Relaxed structures: Si0.90625Sn0.09375/Si on Si0.90625Sn0.09375(001)

Each layer is strained to the substrate's lattice, and an alloy is one quasirandom cell.

Bulk Si0.90625Sn0.09375, strained in its (001) plane (29 Si and 3 Sn atoms), relaxed in r2SCAN+rVV10:
32
Lattice="7.8277 0 0 0 7.8277 0 0 0 11.0593" pbc="T T T"
Si 0.021 3.936 0.719
Si 0.042 7.818 0.742
Si 3.879 0.091 0.844
Si 3.893 3.828 0.82
Si 5.89 0.019 2.105
Si 1.938 3.917 2.13
Si 5.889 3.894 2.102
Si 1.939 7.824 2.129
Si 1.955 5.889 3.435
Si 1.938 1.936 3.454
Si 5.889 1.956 3.482
Si 5.87 5.868 3.455
Si 0.02 1.935 4.805
Si 3.892 1.935 4.809
Si 0.036 5.884 4.786
Si 3.875 5.882 4.788
Si 0.133 3.903 6.068
Si 3.775 3.922 6.098
Si 0.024 0.001 6.165
Si 3.893 7.805 6.193
Sn 5.885 3.996 7.478
Si 5.893 7.751 7.475
Si 1.938 0.014 7.578
Si 1.933 3.893 7.57
Si 1.847 5.869 8.879
Si 1.949 1.953 8.994
Si 6 5.995 8.977
Sn 5.86 1.85 9.1
Si 0.034 5.897 10.386
Sn 3.9 5.889 10.382
Si 0.132 1.949 10.494
Si 3.768 1.945 10.506

Bulk Si, strained in its (001) plane (Si), relaxed in r2SCAN+rVV10:
{"group": "I4_1/amd", "origin": 2, "cell": {"a": 3.914, "c": 5.353}, "sites": [["Si", "4a", 0, 0.25, 0.875]]}

A superlattice of the two layers (93 Si and 3 Sn atoms), relaxed in r2SCAN:
96
Lattice="7.8277 0 0 0 7.8277 0 0 0 32.6478" pbc="T T T"
Si 7.811 0 0.724
Si 3.921 3.911 0.735
Si 7.822 3.907 0.744
Si 3.932 7.824 0.714
Si 1.963 0.002 2.02
Si 1.963 3.904 2.075
Si 5.866 3.913 2.104
Si 5.866 7.82 2.1
Si 1.971 1.921 3.395
Si 1.959 5.897 3.368
Si 5.859 1.951 3.452
Si 5.868 5.867 3.468
Si 0.028 1.927 4.741
Si 3.887 1.928 4.801
Si 0.053 5.886 4.759
Si 3.86 5.885 4.768
Si 0.142 3.893 6.031
Si 0.03 0.006 6.136
Si 3.768 3.923 6.082
Si 3.889 7.802 6.184
Sn 5.891 3.993 7.458
Si 5.898 7.753 7.459
Si 1.935 0.017 7.566
Si 1.929 3.889 7.556
Si 1.844 5.869 8.865
Si 1.948 1.953 8.988
Si 6.003 5.997 8.967
Sn 5.86 1.848 9.101
Si 0.039 5.902 10.381
Sn 3.895 5.895 10.379
Si 0.14 1.947 10.497
Si 3.759 1.941 10.512
Si 0.027 3.941 11.773
Si 0.058 7.817 11.816
Si 3.86 0.091 11.926
Si 3.886 3.831 11.881
Si 5.893 3.896 13.147
Si 5.894 0.025 13.153
Si 1.933 3.928 13.203
Si 1.932 7.822 13.258
Si 5.902 1.962 14.529
Si 5.872 5.872 14.489
Si 1.926 1.973 14.559
Si 1.953 5.863 14.57
Si 3.921 1.965 15.86
Si 7.82 1.965 15.915
Si 3.93 5.869 15.873
Si 7.809 5.868 15.881
Si 3.921 0.006 17.213
Si 3.924 3.914 17.222
Si 7.816 3.924 17.244
Si 7.819 7.823 17.234
Si 5.865 0.002 18.578
Si 1.961 3.92 18.567
Si 5.865 3.916 18.587
Si 1.961 7.826 18.564
Si 1.958 1.958 19.911
Si 5.868 1.957 19.925
Si 1.962 5.873 19.917
Si 5.865 5.875 19.926
Si 0.002 1.957 21.262
Si 3.91 1.957 21.266
Si 0.001 5.873 21.262
Si 3.912 5.873 21.271
Si 0.001 0.001 22.61
Si 3.912 0.002 22.614
Si 0.001 3.915 22.608
Si 3.912 3.914 22.613
Si 1.956 0 23.957
Si 5.871 0.001 23.956
Si 1.956 3.914 23.957
Si 5.871 3.913 23.956
Si 1.956 1.956 25.303
Si 5.871 1.956 25.304
Si 1.957 5.871 25.301
Si 5.871 5.871 25.303
Si 0.001 1.955 26.649
Si 3.913 1.955 26.649
Si 0.002 5.871 26.648
Si 3.912 5.871 26.648
Si 0.003 3.913 27.991
Si 3.911 3.913 27.992
Si 0.002 7.826 27.995
Si 3.912 7.826 27.997
Si 1.956 3.912 29.344
Si 5.872 3.913 29.329
Si 1.956 7.826 29.347
Si 5.872 7.825 29.339
Si 1.956 1.956 30.694
Si 5.872 1.96 30.675
Si 1.955 5.867 30.693
Si 5.874 5.863 30.679
Si 3.925 1.958 32.028
Si 7.817 1.958 32.032
Si 3.922 5.863 32.027
Si 7.821 5.863 32.037
